Relaxed structures: P4/mmm TiAl(001) on R-3m KLuS2(10-14)

12 cells of TiAl(001) on 3 of KLuS2(10-14), with [100] along [20-2-1]; the film is strained by +5.0% and +1.6% in the plane and −3.4% along its normal. The learned potential PET-MAD placed the film on the substrate, for up to three pairs of terminations. DFT then relaxed up to 6 Å on each side of the interface, with the rest of the substrate held and the rest of the film rigid, and the same atoms of each slab alone.

The interface (36 Al, 21 K, 21 Lu, 42 S and 36 Ti atoms), relaxed in r2SCAN+rVV10:
156
Lattice="0 8.5538 0 -11.7845 0 0 0 0 43.2" pbc="T T F"
S -9.817 0.157 6.769
S -5.889 0.157 6.769
S -1.961 0.157 6.769
K -11.777 6.213 6.77
K -7.849 6.213 6.77
K -3.921 6.213 6.77
S -9.817 3.73 7.147
S -5.889 3.73 7.147
S -1.961 3.73 7.147
Lu -7.856 1.848 7.191
Lu -3.927 1.848 7.191
Lu 0.001 1.848 7.191
S -11.783 1.951 9.767
S -7.854 1.951 9.767
S -3.926 1.951 9.767
Lu -9.82 3.833 9.832
Lu -5.892 3.833 9.832
Lu -1.964 3.833 9.832
K -9.818 8.043 9.826
K -5.889 8.043 9.826
K -1.961 8.043 9.826
S -7.855 5.646 10.015
S -3.927 5.646 10.015
S 0.001 5.646 10.015
S -9.82 3.783 12.543
S -5.892 3.783 12.543
S -1.964 3.783 12.543
K -7.856 1.338 12.735
K -3.928 1.338 12.735
K 0 1.338 12.735
Lu -7.856 5.615 12.735
Lu -3.928 5.615 12.735
Lu 0 5.615 12.735
S -9.82 7.447 12.927
S -5.892 7.447 12.927
S -1.964 7.447 12.927
S -7.856 5.587 15.427
S -3.928 5.587 15.427
S 0 5.587 15.427
K -9.82 3.142 15.619
K -5.892 3.142 15.619
K -1.964 3.142 15.619
Lu -9.82 7.419 15.619
Lu -5.892 7.419 15.619
Lu -1.964 7.419 15.619
S -7.856 0.697 15.811
S -3.928 0.697 15.811
S 0 0.697 15.811
S -9.82 7.391 18.311
S -5.892 7.391 18.311
S -1.964 7.391 18.311
Lu -7.856 0.669 18.503
Lu -3.928 0.669 18.503
Lu 0 0.669 18.503
K -7.856 4.946 18.503
K -3.928 4.946 18.503
K 0 4.946 18.503
S -9.82 2.501 18.695
S -5.892 2.501 18.695
S -1.964 2.501 18.695
S -0.002 0.64 21.134
S -7.845 0.638 21.168
S -3.943 0.638 21.168
Lu -9.826 2.47 21.384
Lu -5.894 2.472 21.437
Lu -1.962 2.47 21.384
K -9.83 6.724 21.407
K -5.894 6.73 21.35
K -1.958 6.723 21.407
S -0.002 4.297 21.537
S -7.837 4.3 21.663
S -3.951 4.3 21.663
K -7.834 8.478 24.037
K -3.956 8.476 24.037
K -0.003 8.489 23.966
S -9.857 2.323 24.054
S -1.934 2.322 24.053
Lu -0.004 4.2 24.183
S -5.895 2.373 24.313
Lu -7.957 4.189 24.336
Lu -3.832 4.19 24.338
S -1.883 6.079 24.648
S -9.907 6.079 24.652
S -5.9 5.986 25.346
Ti -10.197 2.101 26.599
Ti -1.602 2.102 26.598
Ti -7.276 2.047 26.837
Ti -4.525 2.047 26.835
Ti -10.213 7.593 26.845
Ti -1.587 7.593 26.845
Ti -10.201 4.856 26.921
Ti -1.599 4.856 26.919
Ti -7.275 7.594 27.055
Ti -4.526 7.594 27.056
Ti -7.302 4.807 27.224
Ti -4.498 4.807 27.224
Al -0.008 0.601 28.615
Al -8.881 0.593 28.721
Al -2.92 0.594 28.721
Al -0.008 3.357 28.698
Al -0.008 6.269 28.728
Al -5.901 0.587 28.818
Al -8.909 3.324 28.804
Al -2.892 3.324 28.804
Al -8.868 6.286 28.848
Al -2.932 6.286 28.848
Al -5.9 3.312 28.904
Al -5.901 6.285 28.983
Ti -10.349 1.963 30.748
Ti -1.451 1.963 30.748
Ti -10.347 4.819 30.727
Ti -1.454 4.819 30.727
Ti -10.349 7.707 30.706
Ti -1.451 7.707 30.706
Ti -7.411 1.96 30.76
Ti -4.39 1.96 30.76
Ti -7.405 4.805 30.764
Ti -4.395 4.805 30.764
Ti -7.409 7.714 30.759
Ti -4.391 7.714 30.759
Al -8.846 0.551 32.703
Al -5.9 0.551 32.703
Al -2.954 0.551 32.703
Al -0.007 0.551 32.703
Al -8.846 3.402 32.703
Al -5.9 3.402 32.703
Al -2.954 3.402 32.703
Al -0.007 3.402 32.703
Al -8.846 6.254 32.703
Al -5.9 6.254 32.703
Al -2.954 6.254 32.703
Al -0.007 6.254 32.703
Ti -10.32 1.976 34.663
Ti -7.374 1.976 34.663
Ti -4.428 1.976 34.663
Ti -1.482 1.976 34.663
Ti -10.32 4.828 34.663
Ti -7.374 4.828 34.663
Ti -4.428 4.828 34.663
Ti -1.482 4.828 34.663
Ti -10.32 7.679 34.663
Ti -7.374 7.679 34.663
Ti -4.428 7.679 34.663
Ti -1.482 7.679 34.663
Al -8.848 0.552 36.483
Al -5.901 0.552 36.483
Al -2.955 0.552 36.483
Al -0.009 0.552 36.483
Al -8.848 3.403 36.483
Al -5.901 3.403 36.483
Al -2.955 3.403 36.483
Al -0.009 3.403 36.483
Al -8.848 6.254 36.483
Al -5.901 6.254 36.483
Al -2.955 6.254 36.483
Al -0.009 6.254 36.483

The strained slab of P4/mmm TiAl(001) alone (36 Al and 36 Ti atoms), relaxed in r2SCAN+rVV10:
72
Lattice="0 8.5538 0 -11.7845 0 0 0 0 23.04" pbc="T T F"
Ti -10.321 1.984 6.694
Ti -7.375 1.982 6.694
Ti -4.428 1.983 6.694
Ti -1.482 1.984 6.694
Ti -10.321 4.835 6.695
Ti -7.375 4.836 6.694
Ti -4.428 4.836 6.694
Ti -1.482 4.836 6.694
Ti -10.321 7.683 6.694
Ti -7.375 7.684 6.694
Ti -4.428 7.684 6.694
Ti -1.482 7.683 6.694
Al -8.848 0.557 8.557
Al -5.901 0.557 8.557
Al -2.955 0.557 8.556
Al -0.009 0.557 8.556
Al -8.847 3.409 8.557
Al -5.902 3.409 8.556
Al -2.955 3.409 8.556
Al -0.009 3.409 8.557
Al -8.848 6.26 8.558
Al -5.902 6.26 8.558
Al -2.955 6.26 8.558
Al -0.009 6.26 8.558
Ti -10.321 1.983 10.537
Ti -7.374 1.983 10.537
Ti -4.428 1.983 10.536
Ti -1.482 1.983 10.537
Ti -10.321 4.834 10.537
Ti -7.375 4.834 10.537
Ti -4.428 4.834 10.537
Ti -1.482 4.834 10.537
Ti -10.32 7.686 10.537
Ti -7.375 7.686 10.537
Ti -4.428 7.686 10.537
Ti -1.482 7.686 10.537
Al -8.847 0.557 12.487
Al -5.901 0.557 12.487
Al -2.955 0.557 12.487
Al -0.009 0.557 12.487
Al -8.847 3.409 12.487
Al -5.901 3.409 12.487
Al -2.955 3.409 12.487
Al -0.009 3.409 12.487
Al -8.847 6.26 12.487
Al -5.901 6.26 12.487
Al -2.955 6.26 12.487
Al -0.009 6.26 12.487
Ti -10.321 1.982 14.447
Ti -7.375 1.982 14.447
Ti -4.429 1.982 14.447
Ti -1.483 1.982 14.447
Ti -10.321 4.834 14.447
Ti -7.375 4.834 14.447
Ti -4.429 4.834 14.447
Ti -1.483 4.834 14.447
Ti -10.321 7.685 14.447
Ti -7.375 7.685 14.447
Ti -4.429 7.685 14.447
Ti -1.483 7.685 14.447
Al -8.849 0.558 16.267
Al -5.903 0.558 16.267
Al -2.957 0.558 16.267
Al -0.011 0.558 16.267
Al -8.849 3.409 16.267
Al -5.903 3.409 16.267
Al -2.957 3.409 16.267
Al -0.011 3.409 16.267
Al -8.849 6.26 16.267
Al -5.903 6.26 16.267
Al -2.957 6.26 16.267
Al -0.011 6.26 16.267

The interface (36 Al, 21 K, 21 Lu, 42 S and 36 Ti atoms), relaxed in r2SCAN+rVV10:
156
Lattice="0 8.5538 0 -11.7845 0 0 0 0 43.2" pbc="T T F"
S -9.817 0.157 6.728
S -5.889 0.157 6.728
S -1.961 0.157 6.728
K -11.777 6.213 6.729
K -7.849 6.213 6.729
K -3.921 6.213 6.729
Lu -7.856 1.848 7.149
Lu -3.927 1.848 7.149
Lu 0.001 1.848 7.149
S -9.817 3.73 7.106
S -5.889 3.73 7.106
S -1.961 3.73 7.106
S -11.783 1.951 9.725
S -7.854 1.951 9.725
S -3.926 1.951 9.725
Lu -9.82 3.833 9.791
Lu -5.892 3.833 9.791
Lu -1.964 3.833 9.791
K -9.818 8.043 9.785
K -5.889 8.043 9.785
K -1.961 8.043 9.785
S -7.855 5.646 9.974
S -3.927 5.646 9.974
S 0.001 5.646 9.974
S -9.82 3.783 12.501
S -5.892 3.783 12.501
S -1.964 3.783 12.501
K -7.856 1.338 12.694
K -3.928 1.338 12.694
K 0 1.338 12.694
Lu -7.856 5.615 12.694
Lu -3.928 5.615 12.694
Lu 0 5.615 12.694
S -9.82 7.447 12.885
S -5.892 7.447 12.885
S -1.964 7.447 12.885
S -7.856 5.587 15.386
S -3.928 5.587 15.386
S 0 5.587 15.386
K -9.82 3.142 15.578
K -5.892 3.142 15.578
K -1.964 3.142 15.578
Lu -9.82 7.419 15.578
Lu -5.892 7.419 15.578
Lu -1.964 7.419 15.578
S -7.856 0.697 15.77
S -3.928 0.697 15.77
S 0 0.697 15.77
S -9.82 7.391 18.27
S -5.892 7.391 18.27
S -1.964 7.391 18.27
Lu -7.856 0.669 18.462
Lu -3.928 0.669 18.462
Lu 0 0.669 18.462
K -7.856 4.946 18.462
K -3.928 4.946 18.462
K 0 4.946 18.462
S -9.82 2.501 18.654
S -5.892 2.501 18.654
S -1.964 2.501 18.654
S -7.846 0.641 21.142
S -3.937 0.642 21.143
S -0.001 0.638 21.151
Lu -9.821 2.476 21.344
Lu -5.891 2.465 21.323
Lu -1.963 2.476 21.345
K -5.891 6.742 21.303
K -9.812 6.745 21.37
K -1.971 6.745 21.365
S -7.839 4.294 21.516
S -3.943 4.293 21.517
S 0 4.306 21.547
S -9.774 2.432 24.006
S -2.009 2.435 24.016
K -7.822 0 24.142
S -5.888 2.439 24.127
K -3.956 8.552 24.142
K -11.783 0.02 24.174
Lu -11.781 4.205 24.227
Lu -7.846 4.25 24.168
Lu -3.935 4.256 24.171
S -5.89 6.066 24.328
S -9.748 6.039 24.49
S -2.028 6.042 24.477
Al -5.875 2.845 26.746
Al -5.875 5.886 26.706
Al -2.758 5.851 26.84
Al -8.911 2.901 26.948
Al -2.82 2.896 26.935
Al -8.978 5.848 26.852
Al -11.758 2.978 27.05
Al -5.872 0.098 27.104
Al -8.899 0.112 27.192
Al -2.837 0.111 27.185
Al -11.758 5.756 27.168
Al -11.758 0.117 27.318
Ti -4.416 4.381 28.541
Ti -7.319 4.383 28.556
Ti -7.346 7.157 28.724
Ti -4.391 7.156 28.719
Ti -7.333 1.573 28.77
Ti -4.403 1.573 28.764
Ti -10.268 1.594 28.906
Ti -1.47 1.594 28.901
Ti -10.236 4.367 28.878
Ti -1.504 4.368 28.871
Ti -10.264 7.168 28.902
Ti -1.473 7.168 28.896
Al -5.867 0.083 30.733
Al -5.867 2.987 30.731
Al -5.867 5.769 30.725
Al -11.762 0.096 30.792
Al -8.772 0.092 30.769
Al -2.965 0.091 30.767
Al -11.763 2.97 30.813
Al -8.748 2.973 30.781
Al -2.989 2.973 30.778
Al -11.763 5.781 30.806
Al -8.747 5.776 30.775
Al -2.99 5.776 30.773
Ti -10.288 1.521 32.702
Ti -7.342 1.521 32.702
Ti -4.396 1.521 32.702
Ti -1.45 1.521 32.702
Ti -10.288 4.373 32.702
Ti -7.342 4.373 32.702
Ti -4.396 4.373 32.702
Ti -1.45 4.373 32.702
Ti -10.288 7.224 32.702
Ti -7.342 7.224 32.702
Ti -4.396 7.224 32.702
Ti -1.45 7.224 32.702
Al -11.76 0.098 34.656
Al -8.814 0.098 34.656
Al -5.868 0.098 34.656
Al -2.921 0.098 34.656
Al -11.76 2.95 34.656
Al -8.814 2.95 34.656
Al -5.868 2.95 34.656
Al -2.921 2.95 34.656
Al -11.76 5.801 34.656
Al -8.814 5.801 34.656
Al -5.868 5.801 34.656
Al -2.921 5.801 34.656
Ti -10.29 1.521 36.495
Ti -7.344 1.521 36.495
Ti -4.397 1.521 36.495
Ti -1.451 1.521 36.495
Ti -10.29 4.373 36.495
Ti -7.344 4.373 36.495
Ti -4.397 4.373 36.495
Ti -1.451 4.373 36.495
Ti -10.29 7.224 36.495
Ti -7.344 7.224 36.495
Ti -4.397 7.224 36.495
Ti -1.451 7.224 36.495

The strained slab of P4/mmm TiAl(001) alone (36 Al and 36 Ti atoms), relaxed in r2SCAN+rVV10:
72
Lattice="0 8.5538 0 -11.7845 0 0 0 0 23.04" pbc="T T F"
Al -11.757 0.1 6.713
Al -8.81 0.1 6.713
Al -5.864 0.1 6.713
Al -2.918 0.1 6.713
Al -11.757 2.951 6.713
Al -8.81 2.951 6.713
Al -5.864 2.951 6.713
Al -2.918 2.951 6.713
Al -11.757 5.803 6.713
Al -8.81 5.803 6.713
Al -5.864 5.803 6.713
Al -2.918 5.803 6.713
Ti -10.284 1.526 8.523
Ti -7.337 1.526 8.523
Ti -4.391 1.526 8.523
Ti -1.445 1.526 8.523
Ti -10.284 4.377 8.523
Ti -7.337 4.377 8.523
Ti -4.391 4.377 8.523
Ti -1.445 4.377 8.523
Ti -10.284 7.228 8.523
Ti -7.337 7.228 8.523
Ti -4.391 7.228 8.523
Ti -1.445 7.228 8.523
Al -11.757 0.1 10.523
Al -8.811 0.1 10.523
Al -5.864 0.1 10.523
Al -2.918 0.1 10.523
Al -11.757 2.951 10.523
Al -8.811 2.951 10.523
Al -5.864 2.951 10.523
Al -2.918 2.951 10.523
Al -11.757 5.803 10.523
Al -8.811 5.803 10.523
Al -5.864 5.803 10.523
Al -2.918 5.803 10.523
Ti -10.284 1.526 12.474
Ti -7.337 1.526 12.474
Ti -4.391 1.526 12.474
Ti -1.445 1.526 12.474
Ti -10.284 4.377 12.474
Ti -7.337 4.377 12.474
Ti -4.391 4.377 12.474
Ti -1.445 4.377 12.474
Ti -10.284 7.228 12.474
Ti -7.337 7.228 12.474
Ti -4.391 7.228 12.474
Ti -1.445 7.228 12.474
Al -11.755 0.103 14.428
Al -8.809 0.103 14.428
Al -5.863 0.103 14.428
Al -2.917 0.103 14.428
Al -11.755 2.954 14.428
Al -8.809 2.954 14.428
Al -5.863 2.954 14.428
Al -2.917 2.954 14.428
Al -11.755 5.805 14.428
Al -8.809 5.805 14.428
Al -5.863 5.805 14.428
Al -2.917 5.805 14.428
Ti -10.285 1.526 16.267
Ti -7.339 1.526 16.267
Ti -4.393 1.526 16.267
Ti -1.447 1.526 16.267
Ti -10.285 4.377 16.267
Ti -7.339 4.377 16.267
Ti -4.393 4.377 16.267
Ti -1.447 4.377 16.267
Ti -10.285 7.228 16.267
Ti -7.339 7.228 16.267
Ti -4.393 7.228 16.267
Ti -1.447 7.228 16.267
